Relaxed structures: La3Ni2N3P2

In La3Ni2N3P2, every Ni atom was replaced by Mn, Zn or Pt. Each began in the structure of La3Ni2N3P2, and the atoms and the lattice relaxed within its symmetry.

La3Ni2N3P2 (I4/mmm), relaxed in HISS:
{"group": "I4/mmm", "cell": {"a": 3.782, "c": 21.264}, "sites": [["La", "2a", 0, 0, 0], ["La", "4e", 0, 0, 0.3754], ["N", "2b", 0, 0, 0.5], ["N", "4e", 0, 0, 0.1158], ["Ni", "4d", 0, 0.5, 0.25], ["P", "4e", 0, 0, 0.1952]]}

La3Mn2N3P2 (I4/mmm), spin-polarized, relaxed in PBEsol:
{"group": "I4/mmm", "cell": {"a": 3.758, "c": 21.586}, "sites": [["La", "2a", 0, 0, 0], ["La", "4e", 0, 0, 0.3785], ["Mn", "4d", 0, 0.5, 0.25], ["N", "2b", 0, 0, 0.5], ["N", "4e", 0, 0, 0.1136], ["P", "4e", 0, 0, 0.1931]]}

La3Mn2N3P2 (I4/mmm), spin-polarized, relaxed in HSE06:
{"group": "I4/mmm", "cell": {"a": 3.765, "c": 22.001}, "sites": [["La", "2a", 0, 0, 0], ["La", "4e", 0, 0, 0.3789], ["Mn", "4d", 0, 0.5, 0.25], ["N", "2b", 0, 0, 0.5], ["N", "4e", 0, 0, 0.112], ["P", "4e", 0, 0, 0.1897]]}

La3Mn2N3P2 (I4/mmm), spin-polarized, relaxed in HISS:
{"group": "I4/mmm", "cell": {"a": 3.759, "c": 22.052}, "sites": [["La", "2a", 0, 0, 0], ["La", "4e", 0, 0, 0.379], ["Mn", "4d", 0, 0.5, 0.25], ["N", "2b", 0, 0, 0.5], ["N", "4e", 0, 0, 0.1119], ["P", "4e", 0, 0, 0.189]]}

La3Zn2N3P2 (I4/mmm), unstable to distortion according to a learned potential, relaxed in PBEsol:
{"group": "I4/mmm", "cell": {"a": 3.844, "c": 22.415}, "sites": [["La", "2a", 0, 0, 0], ["La", "4e", 0, 0, 0.3868], ["N", "2b", 0, 0, 0.5], ["N", "4e", 0, 0, 0.1073], ["P", "4e", 0, 0, 0.1829], ["Zn", "4d", 0, 0.5, 0.25]]}

La3Zn2N3P2 (I4/mmm), unstable to distortion according to a learned potential, relaxed in HSE06:
{"group": "I4/mmm", "cell": {"a": 3.884, "c": 22.505}, "sites": [["La", "2a", 0, 0, 0], ["La", "4e", 0, 0, 0.3871], ["N", "2b", 0, 0, 0.5], ["N", "4e", 0, 0, 0.1074], ["P", "4e", 0, 0, 0.1825], ["Zn", "4d", 0, 0.5, 0.25]]}

La3Zn2N3P2 (I4/mmm), unstable to distortion according to a learned potential, relaxed in HISS:
{"group": "I4/mmm", "cell": {"a": 3.887, "c": 22.316}, "sites": [["La", "2a", 0, 0, 0], ["La", "4e", 0, 0, 0.3875], ["N", "2b", 0, 0, 0.5], ["N", "4e", 0, 0, 0.1089], ["P", "4e", 0, 0, 0.1839], ["Zn", "4d", 0, 0.5, 0.25]]}

La3Pt2N3P2 (I4/mmm), unstable to distortion according to a learned potential, relaxed in PBEsol:
{"group": "I4/mmm", "cell": {"a": 3.936, "c": 21.591}, "sites": [["La", "2a", 0, 0, 0], ["La", "4e", 0, 0, 0.3826], ["N", "2b", 0, 0, 0.5], ["N", "4e", 0, 0, 0.1108], ["P", "4e", 0, 0, 0.1877], ["Pt", "4d", 0, 0.5, 0.25]]}

La3Pt2N3P2 (I4/mmm), unstable to distortion according to a learned potential, relaxed in HSE06:
{"group": "I4/mmm", "cell": {"a": 3.972, "c": 21.504}, "sites": [["La", "2a", 0, 0, 0], ["La", "4e", 0, 0, 0.3809], ["N", "2b", 0, 0, 0.5], ["N", "4e", 0, 0, 0.1114], ["P", "4e", 0, 0, 0.1885], ["Pt", "4d", 0, 0.5, 0.25]]}

La3Pt2N3P2 (I4/mmm), unstable to distortion according to a learned potential, relaxed in HISS:
{"group": "I4/mmm", "cell": {"a": 3.966, "c": 21.438}, "sites": [["La", "2a", 0, 0, 0], ["La", "4e", 0, 0, 0.3803], ["N", "2b", 0, 0, 0.5], ["N", "4e", 0, 0, 0.112], ["P", "4e", 0, 0, 0.1888], ["Pt", "4d", 0, 0.5, 0.25]]}

La3Pt2N3P2 (I4/mmm), held on the lattice of La3Ni2N3P2, relaxed in r2SCAN:
{"group": "I4/mmm", "cell": {"a": 3.803, "c": 21.39}, "sites": [["La", "2a", 0, 0, 0], ["La", "4e", 0, 0, 0.3834], ["N", "2b", 0, 0, 0.5], ["N", "4e", 0, 0, 0.1099], ["P", "4e", 0, 0, 0.1862], ["Pt", "4d", 0, 0.5, 0.25]]}

La3Pt2N3P2 (I4/mmm), held on the lattice of La3Ni2N3P2, relaxed in PBEsol:
{"group": "I4/mmm", "cell": {"a": 3.766, "c": 21.278}, "sites": [["La", "2a", 0, 0, 0], ["La", "4e", 0, 0, 0.384], ["N", "2b", 0, 0, 0.5], ["N", "4e", 0, 0, 0.109], ["P", "4e", 0, 0, 0.1854], ["Pt", "4d", 0, 0.5, 0.25]]}

La3Pt2N3P2 (I4/mmm), held on the lattice of La3Ni2N3P2, relaxed in HSE06:
{"group": "I4/mmm", "cell": {"a": 3.789, "c": 21.315}, "sites": [["La", "2a", 0, 0, 0], ["La", "4e", 0, 0, 0.3828], ["N", "2b", 0, 0, 0.5], ["N", "4e", 0, 0, 0.1099], ["P", "4e", 0, 0, 0.1862], ["Pt", "4d", 0, 0.5, 0.25]]}

La3Pt2N3P2 (I4/mmm), held on the lattice of La3Ni2N3P2, relaxed in HISS:
{"group": "I4/mmm", "cell": {"a": 3.783, "c": 21.261}, "sites": [["La", "2a", 0, 0, 0], ["La", "4e", 0, 0, 0.3823], ["N", "2b", 0, 0, 0.5], ["N", "4e", 0, 0, 0.1105], ["P", "4e", 0, 0, 0.1865], ["Pt", "4d", 0, 0.5, 0.25]]}
